Relaxed structures from a DFT study of CH2CHCHCH adsorbed on Si-terminated C54-TiSi2(111)

They can include metastable forms and reference structures, such as a clean host or a free molecule. Learned potentials proposed many of the starting structures, and made any amorphous part.

A slab (C4H5Si48Ti24), relaxed in rev-vdW-DF2 with the first 30 atoms held:
81
Lattice="11.8869 0 0 -3.2621 11.4608 0 0 0 22.5" pbc="T T F"
Si 0.07 2.651 6
Si 6.014 2.651 6
Si 2.945 6.471 6
Si 8.889 6.471 6
Si -0.123 10.292 6
Si 5.82 10.292 6
Si 3.042 1.896 6.934
Si 8.986 1.896 6.934
Si -0.026 5.716 6.934
Si 5.917 5.716 6.934
Si 2.849 9.536 6.934
Si 8.792 9.536 6.934
Ti 5.072 0.384 7.256
Ti 11.016 0.384 7.256
Ti 2.004 4.204 7.256
Ti 7.947 4.204 7.256
Ti -1.065 8.024 7.256
Ti 4.879 8.024 7.256
Ti -0.968 3.448 8.19
Ti 4.975 3.448 8.19
Ti 1.907 7.269 8.19
Ti 7.85 7.269 8.19
Ti -1.162 11.089 8.19
Ti 4.782 11.089 8.19
Si 1.062 1.936 8.512
Si 7.005 1.936 8.512
Si 3.937 5.757 8.512
Si 9.88 5.757 8.512
Si 0.868 9.577 8.512
Si 6.812 9.577 8.512
Si 9.922 1.216 9.449
Si 6.862 5.031 9.45
Si 3.996 1.208 9.458
Si 0.937 5.021 9.456
Si -2.123 8.852 9.452
Si 3.816 8.852 9.461
Si 2.925 3.449 9.728
Si 8.858 3.464 9.713
Si -0.143 7.26 9.73
Si 5.792 7.277 9.726
Si 2.729 11.09 9.711
Si 8.639 11.089 9.744
Si -0.049 2.681 10.518
Si 5.884 2.706 10.537
Si 2.815 6.51 10.54
Si 8.777 6.498 10.527
Si -0.223 10.346 10.515
Si 5.745 10.367 10.7
Ti 1.998 1.174 11.148
Ti 7.911 1.193 11.083
Ti -1.067 4.992 11.105
Ti 4.862 5.002 11.119
Ti 1.784 8.809 11.112
Ti 7.762 8.797 11.061
Ti 4.961 0.439 11.89
Ti 1.881 4.263 11.89
Ti 7.801 4.259 11.892
Ti -1.202 8.082 11.889
Ti 4.758 8.072 11.907
Ti 10.85 0.401 12.053
Si 3.685 10.362 12.11
Si 9.764 2.776 12.165
Si 6.701 6.552 12.236
Si 3.825 2.741 12.26
Si 0.749 6.558 12.255
Si -2.377 10.351 12.337
Si 0.204 2.633 12.858
Si 6.169 2.587 12.894
Si 3.087 6.426 12.904
Si 9.058 6.386 12.874
Si -0.012 10.258 12.867
Si 6.235 9.618 13.347
C 6.118 11.448 13.818
H 8.479 0.588 13.95
H 8.455 8.634 14.286
C 8.394 10.85 14.311
C 10.604 0.388 14.38
C 7.78 9.467 14.517
H 10.75 1.327 14.92
H -2.573 11.11 14.854
H 7.447 9.365 15.568

A slab (C4H5Si48Ti24), relaxed in rev-vdW-DF2 with the first 30 atoms held:
81
Lattice="11.8869 0 0 -3.2621 11.4608 0 0 0 22.5" pbc="T T F"
Si 0.07 2.651 6
Si 6.014 2.651 6
Si 2.945 6.471 6
Si 8.889 6.471 6
Si -0.123 10.292 6
Si 5.82 10.292 6
Si 3.042 1.896 6.934
Si 8.986 1.896 6.934
Si -0.026 5.716 6.934
Si 5.917 5.716 6.934
Si 2.849 9.536 6.934
Si 8.792 9.536 6.934
Ti 5.072 0.384 7.256
Ti 11.016 0.384 7.256
Ti 2.004 4.204 7.256
Ti 7.947 4.204 7.256
Ti -1.065 8.024 7.256
Ti 4.879 8.024 7.256
Ti -0.968 3.448 8.19
Ti 4.975 3.448 8.19
Ti 1.907 7.269 8.19
Ti 7.85 7.269 8.19
Ti -1.162 11.089 8.19
Ti 4.782 11.089 8.19
Si 1.062 1.936 8.512
Si 7.005 1.936 8.512
Si 3.937 5.757 8.512
Si 9.88 5.757 8.512
Si 0.868 9.577 8.512
Si 6.812 9.577 8.512
Si 3.987 1.211 9.45
Si 3.785 8.856 9.448
Si 9.949 1.201 9.456
Si 0.941 5.032 9.461
Si 6.889 5.031 9.452
Si -2.14 8.849 9.458
Si 8.869 3.44 9.729
Si 2.916 3.457 9.726
Si -0.145 7.269 9.711
Si 5.764 7.269 9.745
Si 2.721 11.104 9.713
Si 8.675 11.09 9.728
Si -0.06 2.69 10.54
Si 5.902 2.678 10.527
Si 8.79 6.526 10.514
Si -0.253 10.347 10.537
Si 5.701 10.321 10.518
Si 2.871 6.547 10.701
Ti 1.986 1.183 11.119
Ti 7.945 1.172 11.105
Ti -1.091 4.989 11.113
Ti 4.887 4.977 11.061
Ti 1.774 8.834 11.083
Ti 7.748 8.815 11.149
Ti 4.926 0.439 11.892
Ti 10.893 0.442 11.89
Ti 1.884 4.253 11.908
Ti 7.81 4.262 11.888
Ti -1.176 8.08 11.891
Si 0.811 6.543 12.112
Ti 4.714 8.043 12.053
Si 3.827 2.732 12.235
Si 3.627 10.416 12.165
Si 9.762 2.738 12.254
Si 6.635 6.53 12.339
Si -2.312 10.382 12.26
Si 0.212 2.606 12.904
Si 6.183 2.566 12.873
Si 9 6.438 12.866
Si 0.032 10.229 12.894
Si 5.954 10.275 12.858
Si 3.361 5.797 13.349
C 3.249 7.626 13.825
H 2.349 8.229 13.959
H 5.582 4.808 14.284
C 5.527 7.025 14.308
C 4.475 8.025 14.381
C 4.91 5.643 14.515
H 6.447 7.283 14.851
H 4.624 8.963 14.924
H 4.578 5.543 15.567

A slab (C4H5Si48Ti24), relaxed in rev-vdW-DF2 with the first 30 atoms held:
81
Lattice="11.8869 0 0 -3.2621 11.4608 0 0 0 22.5" pbc="T T F"
Si 0.07 2.651 6
Si 6.014 2.651 6
Si 2.945 6.471 6
Si 8.889 6.471 6
Si -0.123 10.292 6
Si 5.82 10.292 6
Si 3.042 1.896 6.934
Si 8.986 1.896 6.934
Si -0.026 5.716 6.934
Si 5.917 5.716 6.934
Si 2.849 9.536 6.934
Si 8.792 9.536 6.934
Ti 5.072 0.384 7.256
Ti 11.016 0.384 7.256
Ti 2.004 4.204 7.256
Ti 7.947 4.204 7.256
Ti -1.065 8.024 7.256
Ti 4.879 8.024 7.256
Ti -0.968 3.448 8.19
Ti 4.975 3.448 8.19
Ti 1.907 7.269 8.19
Ti 7.85 7.269 8.19
Ti -1.162 11.089 8.19
Ti 4.782 11.089 8.19
Si 1.062 1.936 8.512
Si 7.005 1.936 8.512
Si 3.937 5.757 8.512
Si 9.88 5.757 8.512
Si 0.868 9.577 8.512
Si 6.812 9.577 8.512
Si 6.867 5.027 9.445
Si -2.168 8.857 9.446
Si 3.803 8.866 9.437
Si 3.996 1.205 9.457
Si 9.945 1.212 9.455
Si 0.932 5.037 9.461
Si 2.914 3.445 9.725
Si 8.863 3.449 9.728
Si -0.192 7.279 9.711
Si 5.8 7.288 9.72
Si 2.731 11.103 9.725
Si 8.675 11.102 9.739
Si -0.056 2.704 10.541
Si 5.884 2.686 10.547
Si 2.887 6.571 10.548
Si -0.242 10.344 10.517
Si 5.707 10.34 10.549
Si 8.734 6.475 10.624
Ti 1.988 1.184 11.124
Ti 7.937 1.188 11.115
Ti 4.863 4.99 11.104
Ti 1.818 8.856 11.106
Ti -1.049 5.041 11.188
Ti 7.768 8.807 11.159
Ti 4.949 0.457 11.889
Ti 10.876 0.453 11.897
Ti 7.773 4.242 11.88
Ti 1.907 4.261 11.902
Ti 4.712 8.097 11.876
Ti -1.202 7.99 12.007
Si 0.916 6.575 12.056
Si 6.671 6.543 12.246
Si -2.335 10.392 12.239
Si 3.835 2.734 12.253
Si 9.744 2.743 12.256
Si 3.627 10.402 12.269
Si 0.195 2.649 12.896
Si 6.168 2.598 12.919
Si 3.196 6.334 12.923
Si 5.962 10.249 12.908
Si -0.012 10.301 12.859
H 10.181 5.171 13.29
C -1.759 6.284 13.303
Si 8.512 7.278 13.38
C -0.909 6.961 14.275
H 0.105 6.614 14.504
C -1.424 8.068 14.915
H 8.643 9.301 14.911
C 8.966 8.25 14.959
H -0.78 8.681 15.554
H 8.571 7.822 15.9

A slab (C4H5Si48Ti24), relaxed in rev-vdW-DF2 with the first 30 atoms held:
81
Lattice="11.8869 0 0 -3.2621 11.4608 0 0 0 22.5" pbc="T T F"
Si 0.07 2.651 6
Si 6.014 2.651 6
Si 2.945 6.471 6
Si 8.889 6.471 6
Si -0.123 10.292 6
Si 5.82 10.292 6
Si 3.042 1.896 6.934
Si 8.986 1.896 6.934
Si -0.026 5.716 6.934
Si 5.917 5.716 6.934
Si 2.849 9.536 6.934
Si 8.792 9.536 6.934
Ti 5.072 0.384 7.256
Ti 11.016 0.384 7.256
Ti 2.004 4.204 7.256
Ti 7.947 4.204 7.256
Ti -1.065 8.024 7.256
Ti 4.879 8.024 7.256
Ti -0.968 3.448 8.19
Ti 4.975 3.448 8.19
Ti 1.907 7.269 8.19
Ti 7.85 7.269 8.19
Ti -1.162 11.089 8.19
Ti 4.782 11.089 8.19
Si 1.062 1.936 8.512
Si 7.005 1.936 8.512
Si 3.937 5.757 8.512
Si 9.88 5.757 8.512
Si 0.868 9.577 8.512
Si 6.812 9.577 8.512
Si -2.137 8.844 9.448
Si 3.835 8.851 9.446
Si 3.982 1.192 9.457
Si 9.939 1.213 9.455
Si 0.925 5.03 9.459
Si 6.872 5.015 9.453
Si 2.919 3.449 9.731
Si 8.869 3.449 9.724
Si -0.159 7.28 9.723
Si 5.805 7.26 9.727
Si 2.719 11.081 9.728
Si 8.664 11.098 9.703
Si -0.067 2.715 10.541
Si 5.873 2.662 10.539
Si 8.76 6.516 10.542
Si 5.72 10.356 10.544
Si 2.85 6.498 10.553
Si -0.236 10.368 10.712
Ti 1.959 1.203 11.07
Ti 7.928 1.18 11.121
Ti -1.079 5.014 11.127
Ti 4.878 4.981 11.125
Ti 1.831 8.801 11.08
Ti 7.746 8.819 11.096
Ti 10.896 0.425 11.881
Ti 4.966 0.452 11.921
Ti 1.863 4.261 11.906
Ti 7.813 4.252 11.884
Ti -1.23 8.047 11.939
Ti 4.761 8.066 11.892
Si 0.791 6.558 12.195
Si 6.708 6.558 12.246
Si -2.226 10.406 12.232
Si 3.674 10.362 12.181
Si 3.794 2.72 12.253
Si 9.777 2.734 12.253
Si 0.243 2.55 12.895
Si 6.151 2.658 12.893
Si 3.122 6.399 12.924
Si 9.038 6.356 12.903
Si 6.012 10.188 12.903
Si 0.659 9.755 13.07
C -1.16 9.623 13.726
H -1.578 8.616 14.004
H 4.877 0.518 14.147
C 1.16 10.995 14.466
C -1.192 10.51 14.921
H 1.98 10.539 15.051
C -0.093 11.21 15.258
H -2.129 10.604 15.481
H 3.161 0.461 16.088
